Relaxed surfaces of NbVMn4 (F-43m)

Miller indices refer to the conventional cell with roughly a = 6.6 Å. A slab's termination, or an adsorbate's site, needn't be the most stable one. Unless it was free, the lattice is the bulk crystal's, which may come from another functional.

A (111) slab (16 Mn, 4 Nb and 4 V atoms), relaxed in PBEsol with the first 8 atoms held:
24
Lattice="4.6795 0 0 -2.3398 4.0526 0 0 0 28.6322" pbc="T T F"
Mn 2.34 1.351 11.683
Nb 0 2.702 12.166
Mn 1.165 0.673 13.601
Mn 3.514 0.673 13.601
Mn 2.34 2.707 13.601
V 0 2.702 15.032
Mn 0 0 15.504
Nb 2.34 1.351 15.987
V 2.34 1.351 7.683
Mn 0 2.702 7.892
Nb 0 0 8.307
Mn -1.163 2.03 9.793
Mn 1.163 2.03 9.793
Mn 0 4.044 9.793
V 0 0 11.203
Mn 0 1.345 17.42
Mn -1.175 3.38 17.42
Mn 1.175 3.38 17.42
V 2.34 1.351 18.834
Mn 0 2.702 19.284
Nb 0 0 19.884
Mn 2.34 0.033 21.163
Mn 1.198 2.01 21.163
Mn 3.481 2.01 21.163

A (111) slab (16 Mn, 4 Nb and 4 V atoms), relaxed in PBEsol with the first 10 atoms held:
24
Lattice="4.6795 0 0 -2.3398 4.0526 0 0 0 29.5803" pbc="T T F"
Mn 1.165 0.673 12.645
Mn 3.514 0.673 12.645
Mn 2.34 2.707 12.645
V 0 2.702 14.076
Mn 0 0 14.549
Nb 2.34 1.351 15.032
Mn 0 1.356 16.466
Mn -1.165 3.375 16.466
Mn 1.165 3.375 16.466
V 2.34 1.351 17.897
Nb 0 0 7.669
Mn -1.158 2.033 8.807
Mn 1.158 2.033 8.807
Mn 0 4.038 8.807
V 0 0 10.266
Mn 2.34 1.351 10.738
Nb 0 2.702 11.215
Mn 0 2.702 18.322
Nb 0 0 18.839
Mn -1.135 2.046 20.313
Mn 1.135 2.046 20.313
Mn 0 4.012 20.313
V 0 0 21.45
Mn 2.34 1.351 21.933

A (110) slab (20 Mn, 5 Nb and 5 V atoms), relaxed in PBEsol with the first 12 atoms held:
30
Lattice="4.6795 0 0 0 6.6178 0 0 0 25.3133" pbc="T T F"
Mn 0 2.485 10.904
Mn 2.34 5.794 10.895
Nb 0 0 12.07
V 2.34 1.654 12.07
Mn 1.165 4.133 12.07
Mn 3.514 4.133 12.07
Mn 0 2.485 13.235
Mn 2.34 5.794 13.244
Mn 1.174 0.824 14.409
Mn 3.505 0.824 14.409
Nb 2.34 3.309 14.409
V 0 4.963 14.409
Mn 1.184 4.1 7.5
Mn 3.496 4.1 7.5
Nb 0 6.585 7.453
V 2.34 1.63 7.669
Mn 0 2.457 8.417
Mn 2.34 5.796 8.421
V 0 4.956 9.734
Mn 1.163 0.807 9.751
Mn 3.516 0.807 9.751
Nb 2.34 3.333 9.768
Mn 0 2.463 15.61
Mn 2.34 5.813 15.605
V 2.34 1.703 16.71
Mn 1.235 4.161 16.804
Mn 3.445 4.161 16.804
Nb 0 6.567 16.763
Mn 0 2.467 17.676
Mn 2.34 6.43 17.714

A (311) slab (24 Mn, 6 Nb and 6 V atoms), relaxed in PBEsol with the first 12 atoms held:
36
Lattice="4.6795 0 0 -2.3398 7.7601 0 0 0 26.0029" pbc="T T F"
Nb 2.34 0.705 11.381
Mn 1.165 3.173 11.633
Mn 3.514 3.173 11.633
Mn 2.34 7.052 11.625
V 0 5.644 11.88
Mn 0 1.416 12.627
Nb 2.34 4.938 13.376
Mn 0 3.525 13.621
Mn -1.165 7.406 13.628
Mn 1.165 7.406 13.628
V 2.34 2.116 13.875
Mn 0 5.649 14.622
Nb 0 0.055 7.515
Mn 1.063 2.53 7.709
Mn 3.617 2.53 7.709
Mn 0 6.046 7.798
V 2.34 4.934 8.131
Mn 2.34 0.73 8.486
Nb 0 4.226 9.435
Mn 2.34 2.778 9.636
Mn -1.15 6.735 9.622
Mn 1.15 6.735 9.622
V 0 1.402 9.896
Mn 2.34 4.955 10.663
Nb 0 1.372 15.355
Mn 1.184 3.865 15.609
Mn 3.495 3.865 15.609
Mn 0 7.735 15.637
V 2.34 6.32 15.907
Mn 2.34 2.136 16.76
Nb 0 5.63 17.326
Mn 1.166 0.402 17.61
Mn 3.513 0.402 17.61
V 0 2.804 17.648
Mn 2.34 4.173 17.656
Mn 2.34 6.218 18.188

A (100) slab (20 Mn, 5 Nb and 5 V atoms), relaxed in PBEsol with the first 12 atoms held:
30
Lattice="4.6795 0 0 0 4.6795 0 0 0 30.4943" pbc="T T F"
Mn 2.34 1.174 12.347
Mn 2.34 3.505 12.347
V 0 2.34 13.178
Mn 1.165 0 14.008
Mn 3.514 0 14.008
Nb 2.34 2.34 14.832
Mn 0 1.165 15.656
Mn 0 3.514 15.656
V 2.34 0 16.486
Mn 1.174 2.34 17.317
Mn 3.505 2.34 17.317
Nb 0 0 18.141
Mn 1.283 0 7.561
Mn 3.397 0 7.561
Nb 2.34 2.34 8.29
Mn 0 1.209 8.98
Mn 0 3.471 8.98
V 2.34 0 9.857
Mn 1.158 2.34 10.721
Mn 3.521 2.34 10.721
Nb 0 0 11.507
Mn 2.34 1.176 18.978
Mn 2.34 3.503 18.978
V 0 2.34 19.768
Mn 1.132 0 20.626
Mn 3.547 0 20.626
Nb 2.34 2.34 21.462
Mn 0 1.281 22.281
Mn 0 3.399 22.281
V 2.34 0 22.722

A (331) slab (28 Mn, 7 Nb and 7 V atoms), relaxed in PBEsol with the first 16 atoms held:
42
Lattice="4.6795 0 0 2.3398 10.1988 0 0 0 25.2143" pbc="T T F"
Nb 2.34 3.757 10.613
Mn 1.174 1.339 11.183
Mn 3.505 1.339 11.183
Mn 2.34 6.443 11.177
V 2.34 9.125 11.751
Mn 4.68 3.225 11.945
Nb 4.68 7.515 12.131
Mn 2.34 0.002 12.695
Mn 3.514 5.096 12.701
Mn 5.845 5.096 12.701
V 2.34 2.684 13.27
Mn 2.34 6.982 13.463
Nb 4.68 1.074 13.649
Mn 4.68 3.759 14.214
Mn 3.505 8.854 14.219
Mn 5.854 8.854 14.219
Mn 4.68 2.203 7.634
Nb 4.68 6.294 7.767
Mn 1.239 4.061 8.146
Mn 3.441 4.061 8.146
Mn 4.68 9.723 8.224
V 2.34 1.652 8.743
Mn 2.34 5.928 8.878
Nb 2.34 10.159 9.105
Mn 4.68 2.655 9.646
Mn 3.51 7.75 9.61
Mn 5.849 7.75 9.61
V 4.68 5.337 10.249
Mn 4.68 9.623 10.381
V 4.68 6.488 14.762
Mn 2.34 0.551 14.995
Nb 2.34 4.868 15.117
Mn 1.112 2.451 15.857
Mn 3.567 2.451 15.857
Mn 2.34 7.549 15.875
V 4.68 0.003 16.121
Mn 4.68 4.43 16.505
Nb 4.68 8.552 16.636
Mn 2.34 1.097 17.044
Mn 3.54 6.216 17.23
Mn 5.819 6.216 17.23
V 2.34 3.953 17.483

A (211) slab (32 Mn, 8 Nb and 8 V atoms), relaxed in PBEsol with the first 18 atoms held:
48
Lattice="4.6795 0 0 0 11.4624 0 0 0 24.9191" pbc="T T F"
Mn 1.165 10.028 10.775
Mn 3.514 10.028 10.775
V 0 0.955 11.448
Mn 2.34 2.386 11.443
Nb 0 3.821 11.448
Mn 0 8.125 11.448
Mn 1.174 6.207 12.126
Mn 3.505 6.207 12.126
Nb 2.34 0 12.799
Mn 2.34 4.304 12.799
V 2.34 8.597 12.799
Mn 0 10.028 12.793
Mn 1.165 2.386 13.476
Mn 3.514 2.386 13.476
Mn 0 0.483 14.149
V 0 4.776 14.149
Mn 2.34 6.207 14.144
Nb 0 7.642 14.149
Mn 0 2.349 7.539
Nb 2.34 4.018 7.517
Mn 2.34 8.242 7.631
V 2.34 1.1 7.785
Mn 1.125 6.325 8.061
Mn 3.554 6.325 8.061
Mn 0 4.349 8.63
Mn 2.34 10.059 8.668
Nb 0 11.394 8.727
V 0 8.54 8.79
Mn 1.152 2.42 9.451
Mn 3.528 2.42 9.451
Mn 2.34 0.476 10.148
V 2.34 4.761 10.08
Mn 0 6.194 10.093
Nb 2.34 7.642 10.103
Mn 1.189 10.024 14.841
Mn 3.491 10.024 14.841
V 2.34 0.951 15.459
Mn 0 2.366 15.518
Nb 2.34 3.878 15.555
Mn 2.34 8.169 15.628
Mn 1.181 6.281 16.192
Mn 3.498 6.281 16.192
V 0 8.609 16.582
Mn 0 4.433 16.666
Nb 0 0.008 16.819
Mn 2.34 10.493 16.754
Mn 1.271 2.309 17.319
Mn 3.409 2.309 17.319

A (210) slab (56 Mn, 14 Nb and 14 V atoms), relaxed in PBEsol:
84
Lattice="6.6178 0 0 0 14.7979 0 0 0 25.1386" pbc="T T F"
V 5.223 2.3 7.919
Mn 3.579 4.805 8.034
Mn 0.324 12.193 7.95
Mn 2.286 1.076 8.068
Mn 5.421 8.448 8.126
Nb 3.15 7.471 8.195
Nb 0.011 14.754 8.167
Mn 1.036 2.701 8.474
Mn 4.25 10.178 8.506
Mn 5.839 6.28 8.557
Mn 2.606 13.667 8.551
V 1.654 5.208 9.035
V 5.021 12.567 8.982
Mn 4.193 0.318 9.152
Mn 5.886 4.17 9.155
Mn 0.806 7.682 9.242
Mn 2.559 11.506 9.16
Nb 0.071 10.324 9.581
Nb 3.34 2.982 9.677
Mn 4.148 5.581 9.913
Mn 2.462 9.308 9.89
Mn 0.865 12.961 9.899
Mn 5.854 1.886 9.986
V 1.666 0.749 10.306
V 4.894 8.186 10.307
Mn 0.837 3.347 10.734
Mn 2.524 7.084 10.745
Mn 4.171 10.736 10.728
Mn 5.828 14.456 10.711
Nb 0.006 5.958 11.117
Nb 3.341 13.325 11.065
Mn 4.187 1.094 11.464
Mn 2.515 4.849 11.524
Mn 0.87 8.509 11.461
Mn 5.851 12.211 11.467
V 4.995 3.718 11.846
V 1.671 11.096 11.779
Mn 2.534 2.577 12.206
Mn 4.16 6.288 12.216
Mn 5.832 9.963 12.176
Mn 0.874 13.685 12.188
Nb 0.045 1.48 12.569
Nb 3.328 8.879 12.569
Mn 2.534 0.382 12.933
Mn 4.16 11.47 12.923
Mn 0.874 4.072 12.951
Mn 5.832 7.795 12.963
V 4.995 14.04 13.292
V 1.671 6.662 13.36
Mn 2.515 12.908 13.615
Mn 4.187 1.866 13.675
Mn 5.851 5.546 13.672
Mn 0.87 9.249 13.678
Nb 0.006 11.8 14.021
Nb 3.341 4.432 14.073
Mn 5.828 3.302 14.427
Mn 4.171 7.021 14.41
Mn 2.524 10.673 14.393
Mn 0.837 14.41 14.405
V 1.666 2.21 14.832
V 4.894 9.571 14.832
Mn 5.854 1.073 15.152
Mn 0.865 4.797 15.24
Mn 2.462 8.45 15.248
Mn 4.148 12.177 15.226
Nb 3.34 14.775 15.461
Nb 0.071 7.434 15.558
Mn 0.806 10.075 15.896
Mn 4.193 2.642 15.987
Mn 2.559 6.251 15.979
Mn 5.886 13.587 15.983
V 1.654 12.549 16.103
V 5.021 5.19 16.156
Mn 2.606 4.09 16.588
Mn 4.25 7.58 16.633
Mn 5.839 11.477 16.582
Mn 1.036 0.258 16.665
Nb 3.15 10.286 16.944
Nb 0.011 3.004 16.972
Mn 5.421 9.31 17.012
Mn 2.286 1.883 17.071
Mn 3.579 12.952 17.104
V 5.223 0.66 17.22
Mn 0.324 5.565 17.188
